Relaxed structures: GaAs0.875Sb0.125/In0.5Al0.4375Ga0.0625P on GaAs(001)

Each layer is strained to the substrate's lattice, and an alloy is one quasirandom cell.

A superlattice of the two layers (Al11As21Ga25In12P24Sb3), relaxed in r2SCAN:
96
Lattice="7.9917 0 0 0 7.9917 0 0 0 34.32" pbc="T T T"
Ga 0.103 4.015 0.678
Ga 3.89 4.017 0.704
Ga 0.024 7.976 0.753
Ga 3.974 7.976 0.759
As 1.992 4.002 2.211
Sb 5.997 4.027 2.176
As 1.999 7.985 2.205
As 5.994 7.971 2.169
Ga 5.986 1.916 3.65
Ga 2.005 1.994 3.613
Ga 1.996 5.999 3.637
Ga 5.996 6.089 3.71
As 0.006 1.987 5.026
As 3.989 1.983 5.068
As 0.015 6.014 5.087
As 3.982 6.012 5.089
Ga 0.011 0.034 6.472
Ga 3.986 0.006 6.511
Ga 4 3.993 6.488
Ga 7.99 3.972 6.456
As 1.977 0.024 7.892
As 6.016 0.021 7.898
As 1.981 3.978 7.896
As 6.014 3.976 7.9
Ga 1.992 1.982 9.341
Ga 1.918 6.013 9.262
Ga 6.09 5.996 9.28
Ga 6.002 1.997 9.363
As 0.015 1.984 10.78
As 3.982 1.962 10.769
As 0.02 6.015 10.779
Sb 3.992 6.015 10.781
Ga 3.9 3.89 12.217
Ga 0.074 3.995 12.167
Ga 0.001 0.011 12.251
Ga 4.002 0.089 12.339
As 1.98 0.024 13.711
As 6.016 0.039 13.739
As 1.986 3.974 13.683
Sb 5.988 3.971 13.7
Ga 1.987 2.006 15.147
Ga 2.013 5.989 15.095
Ga 5.971 6.074 15.186
Ga 6 1.933 15.274
As 0.02 5.924 16.514
As 3.951 1.979 16.635
As 0.041 2.063 16.609
As 3.967 6.019 16.589
Al 0.021 4.026 18.037
Al 3.978 4.017 18.01
In 0.053 7.956 18.115
Al 3.956 7.975 18.064
P 5.987 4.003 19.286
P 2.009 4.097 19.378
P 5.876 7.989 19.42
P 2.134 7.896 19.555
In 2.038 2.05 20.907
In 5.951 2.04 20.893
Al 2.038 5.948 20.883
In 5.948 5.955 20.902
P 0.111 5.983 22.241
P 7.986 1.996 22.368
P 3.875 5.869 22.373
P 3.999 2.107 22.495
In 0.039 4.03 23.845
Al 3.963 4.026 23.85
In 0.04 7.945 23.839
In 3.958 7.949 23.843
P 5.889 4.103 25.207
P 2.112 3.995 25.327
P 5.995 7.88 25.325
P 1.999 7.991 25.445
Al 2.031 2.031 26.694
In 5.954 2.033 26.682
Al 2.027 5.958 26.681
Ga 5.953 5.95 26.67
P 7.986 5.865 27.927
P 0.105 2.117 28.045
P 3.993 5.983 28.054
P 3.883 2.002 28.169
Al 0.029 4.031 29.421
Al 3.966 4.028 29.437
In 0.023 7.949 29.371
Al 3.973 7.955 29.416
P 5.998 4.001 30.682
P 1.994 4.116 30.798
P 2.09 7.868 30.831
P 5.903 7.99 30.756
In 2.011 1.99 32.212
In 5.981 2.02 32.259
Al 2.011 5.999 32.26
In 5.976 5.975 32.269
P 0.108 6.013 33.683
P 3.882 6 33.711
P 0.023 1.983 33.762
P 3.973 1.994 33.79
